Relaxed surfaces of CrTi3Co4Si4 (Pm)

Miller indices refer to the conventional cell with roughly a = 6.0 Å, b = 3.6 Å, c = 6.8 Å, beta = 90.5°. A slab's termination, or an adsorbate's site, needn't be the most stable one. Unless it was free, the lattice is the bulk crystal's, which may come from another functional.

A (10-1) slab (12 Co, 3 Cr, 12 Si and 9 Ti atoms, net moment 4.6 μB), relaxed in PBEsol with the first 12 atoms held:
36
Lattice="3.6457 0 0 0 8.9771 0 0 0 26.7997" pbc="T T F"
Si 1.823 1.375 11.85
Cr 0 8.641 11.864
Ti 1.823 4.001 12.092
Co 0 5.939 12.44
Si 1.823 7.232 12.845
Co 0 2.064 12.998
Co 1.823 0.3 13.797
Si 0 4.225 13.937
Co 1.823 5.458 14.312
Ti 0 7.296 14.694
Si 0 0.888 14.949
Ti 1.823 2.723 14.891
Si 1.823 5.421 7.378
Cr 0 3.636 7.648
Ti 1.823 8.143 7.673
Co 0 0.857 8.069
Si 1.823 2.056 8.126
Co 0 6.021 8.495
Co 1.823 4.179 9.277
Si 0 8.107 9.477
Co 1.823 0.371 9.827
Ti 0 2.195 10.174
Si 0 4.772 10.439
Ti 1.823 6.611 10.392
Cr 0 4.768 16.363
Si 1.823 6.476 16.374
Ti 1.823 0.115 16.596
Co 0 2.078 16.896
Si 1.823 3.402 17.306
Co 0 7.144 17.591
Co 1.823 5.384 18.352
Si 0 0.41 18.543
Co 1.823 1.617 18.652
Ti 0 3.236 19.084
Ti 1.823 7.736 19.239
Si 0 5.882 19.529

A (101) slab (12 Co, 3 Cr, 12 Si and 9 Ti atoms, net moment 5.1 μB), relaxed in PBEsol with the first 12 atoms held:
36
Lattice="3.6457 0 0 0 9.0779 0 0 0 26.7245" pbc="T T F"
Si 1.823 4.186 11.8
Ti 0 6.027 11.977
Ti 1.823 1.673 12.087
Co 0 8.789 12.494
Co 0 3.616 13.029
Si 1.823 7.561 13.028
Co 1.823 5.41 13.751
Si 0 1.492 13.914
Co 1.823 0.274 14.347
Cr 0 7.352 14.726
Ti 1.823 3.019 14.906
Si 0 4.878 14.924
Si 1.823 0.132 7.374
Ti 0 2.05 7.676
Ti 1.823 6.478 7.686
Co 0 4.847 8.194
Si 1.823 3.667 8.459
Co 0 8.741 8.535
Co 1.823 1.479 9.255
Si 0 6.663 9.48
Co 1.823 5.405 9.909
Cr 0 3.38 10.293
Si 0 0.92 10.471
Ti 1.823 8.143 10.473
Si 1.823 8.1 16.265
Ti 0 0.869 16.399
Ti 1.823 5.566 16.587
Co 0 3.699 16.917
Si 1.823 2.417 17.392
Co 0 7.541 17.557
Co 1.823 0.278 18.239
Si 0 5.357 18.542
Co 1.823 4.197 18.709
Cr 0 2.228 18.969
Ti 1.823 7.042 19.177
Si 0 8.879 19.467

A (112) slab (20 Co, 5 Cr, 20 Si and 15 Ti atoms, net moment 9 μB), relaxed in PBEsol with the first 18 atoms held:
60
Lattice="6.9814 0 0 -3.2389 9.2309 0 0 0 25.0651" pbc="T T F"
Si 0.482 5.739 10.715
Si -2.08 8.17 10.822
Co -0.917 4.005 10.859
Co 3.636 4.198 11.921
Si 2.224 2.422 12.014
Si 4.919 0.048 12.07
Cr -0.147 1.646 12.231
Ti -1.535 6.14 12.312
Co 1.083 7.142 12.51
Co 3.535 8.169 12.591
Ti -0.811 9.193 12.824
Ti 0.983 4.457 12.858
Si 5.559 3.631 13
Co 4.161 1.898 13.144
Si 2.997 6.062 13.108
Co 1.733 2.09 14.207
Si 0.32 0.314 14.3
Si -0.224 7.171 14.355
Si -1.036 6.469 7.362
Si 1.767 4.214 7.498
Co 0.25 8.303 7.619
Ti 5.526 1.167 7.872
Cr 3.658 5.776 7.869
Co 0.995 2.192 8.019
Co 3.698 3.182 8.083
Si 2.954 1.115 8.29
Ti -0.79 4.099 8.302
Si 2.376 7.846 8.271
Ti -2.199 8.602 8.334
Co 0.957 6.047 8.481
Co -1.438 6.315 9.647
Si 4.144 4.534 9.812
Si -0.187 2.141 9.865
Ti 0.378 8.3 9.929
Cr 1.749 3.763 9.98
Co 2.963 9.226 10.197
Co 1.724 1.032 10.253
Ti 4.27 2.038 10.466
Ti 2.863 6.604 10.525
Cr 1.714 8.759 14.534
Ti 3.589 4.046 14.646
Co -0.851 5.032 14.831
Co 1.654 6.085 14.9
Si 3.647 1.49 15.216
Ti 6.067 2.363 15.151
Ti 4.24 7.055 15.198
Si 1.123 3.964 15.343
Co -0.994 9.004 15.432
Co 6.822 0.055 16.595
Cr -0.21 6.677 16.729
Si 2.108 7.479 16.666
Ti 1.668 1.93 16.818
Si 4.924 4.984 16.831
Co 4.211 2.857 16.994
Co -0.129 3.923 17.126
Ti 4.168 0.375 17.34
Ti 2.325 4.973 17.298
Co 4.135 6.931 17.464
Si 6.173 1.916 17.726
Si -1.443 8.673 17.662

A (100) slab (8 Co, 2 Cr, 8 Si and 6 Ti atoms, net moment 4.5 μB), relaxed in PBEsol with the first 9 atoms held:
24
Lattice="3.6457 0 0 0 6.7861 0 0 0 25.8182" pbc="T T F"
Si 0 2.631 10.805
Si 1.823 5.9 11.133
Co 0 0.391 11.535
Cr 0 4.628 12.278
Ti 1.823 2.139 12.515
Co 1.823 6.386 13.303
Si 0 0.804 13.775
Si 1.823 4.224 13.947
Co 0 2.988 14.501
Si 0 0.962 7.583
Co 1.823 6.386 7.782
Si 1.823 4 8.003
Co 0 2.934 8.633
Ti 0 5.455 9.251
Ti 1.823 1.277 9.446
Co 1.823 3.814 10.325
Ti 0 5.512 15.287
Ti 1.823 1.304 15.489
Co 1.823 3.871 16.281
Si 0 2.669 16.744
Si 1.823 6.025 17.201
Co 0 0.498 17.409
Cr 0 4.678 18.027
Ti 1.823 1.749 18.28

A (11-2) slab (20 Co, 5 Cr, 20 Si and 15 Ti atoms, net moment 9.7 μB), relaxed in PBEsol with the first 20 atoms held:
60
Lattice="6.9814 0 0 3.1085 9.177 0 0 0 25.1789" pbc="T T F"
Ti 1.704 1.201 10.631
Si 6.236 1.987 10.777
Co 4.87 3.75 10.932
Si 6.829 8.752 10.89
Co 2.418 3.579 11.948
Si 3.494 7.664 12.009
Si 8.092 5.42 12.08
Ti 5.602 6.164 12.231
Ti 4.222 1.598 12.354
Co 6.875 0.643 12.531
Co 5.431 8.744 12.63
Cr 8.105 7.813 12.801
Ti 6.782 3.295 12.93
Si 4.332 4.08 13.076
Si 1.817 1.668 13.189
Co 2.966 5.843 13.231
Co 7.496 5.672 14.247
Si 5.463 0.581 14.308
Si 6.188 7.513 14.379
Ti 3.698 8.257 14.53
Si 4.835 1.329 7.416
Si 7.269 3.551 7.381
Co 9.165 8.601 7.645
Ti 2.395 2.075 7.758
Ti 4.103 6.502 7.87
Co 2.298 4.495 8.042
Co 6.678 5.578 8.008
Cr 4.937 3.62 8.339
Si 8.633 6.578 8.436
Ti 6.707 8.343 8.379
Si 4.289 9.066 8.362
Co 6.759 1.7 8.55
Co 4.331 1.469 9.664
Si 3.004 3.302 9.832
Si 5.388 5.597 9.778
Ti 7.528 4.086 9.928
Ti 9.257 8.627 9.971
Co 4.892 7.745 10.221
Co 7.357 6.672 10.306
Cr 3.01 5.736 10.468
Ti 2.364 3.641 14.703
Co 4.962 2.721 14.838
Co 7.404 1.649 14.938
Cr 3.069 0.788 15.153
Ti 4.871 5.397 15.24
Si 2.418 6.192 15.314
Si 6.884 3.777 15.405
Co 8.032 7.947 15.557
Co 5.654 7.726 16.637
Si 1.146 0.373 16.762
Ti 5.661 1.079 16.775
Si 3.695 2.762 16.769
Ti 7.519 5.684 16.954
Cr 1.278 2.8 17.105
Co 3.088 4.906 17.092
Co 5.597 3.851 17.175
Ti 3.027 7.379 17.395
Co 3.214 0.773 17.57
Si 5.044 5.882 17.798
Si 7.587 8.114 17.827

A (20-1) slab (16 Co, 4 Cr, 16 Si and 12 Ti atoms, net moment 7.2 μB), relaxed in PBEsol with the first 20 atoms held:
48
Lattice="3.6457 0 0 0 14.7591 0 0 0 24.8695" pbc="T T F"
Ti 1.823 8.495 10.356
Co 1.823 14.039 10.371
Ti 1.823 1.922 10.674
Si 1.823 5.92 10.926
Si 0 0.192 11.289
Cr 0 4.295 11.461
Co 0 6.926 11.809
Ti 0 12.426 11.829
Si 0 9.271 12.045
Co 1.823 10.559 12.026
Co 0 1.897 12.833
Si 1.823 3.252 12.825
Co 1.823 5.49 13.108
Ti 1.823 14.704 13.093
Ti 1.823 8.131 13.411
Si 1.823 12.129 13.664
Si 0 6.401 14.026
Cr 0 10.504 14.199
Co 0 13.136 14.547
Ti 0 3.877 14.566
Si 1.823 5.363 7.21
Co 0 4.192 7.518
Ti 1.823 2.377 7.699
Ti 1.823 10.517 7.999
Co 1.823 7.562 8.124
Si 1.823 14.41 8.139
Si 0 8.851 8.333
Cr 0 12.879 8.907
Co 0 0.711 8.991
Ti 0 6.166 9.014
Si 0 3.022 9.371
Co 1.823 4.296 9.363
Co 0 10.422 10.072
Si 1.823 11.782 10.122
Si 0 0.668 14.742
Co 1.823 2.03 14.786
Co 0 8.177 15.472
Si 1.823 9.552 15.473
Ti 1.823 6.215 15.91
Co 1.823 11.758 15.905
Ti 1.823 14.385 16.175
Si 1.823 3.551 16.583
Cr 0 2.022 16.694
Si 0 12.656 16.792
Co 0 4.837 16.85
Ti 0 9.962 17.211
Co 1.823 8.29 17.277
Si 0 7.097 17.618
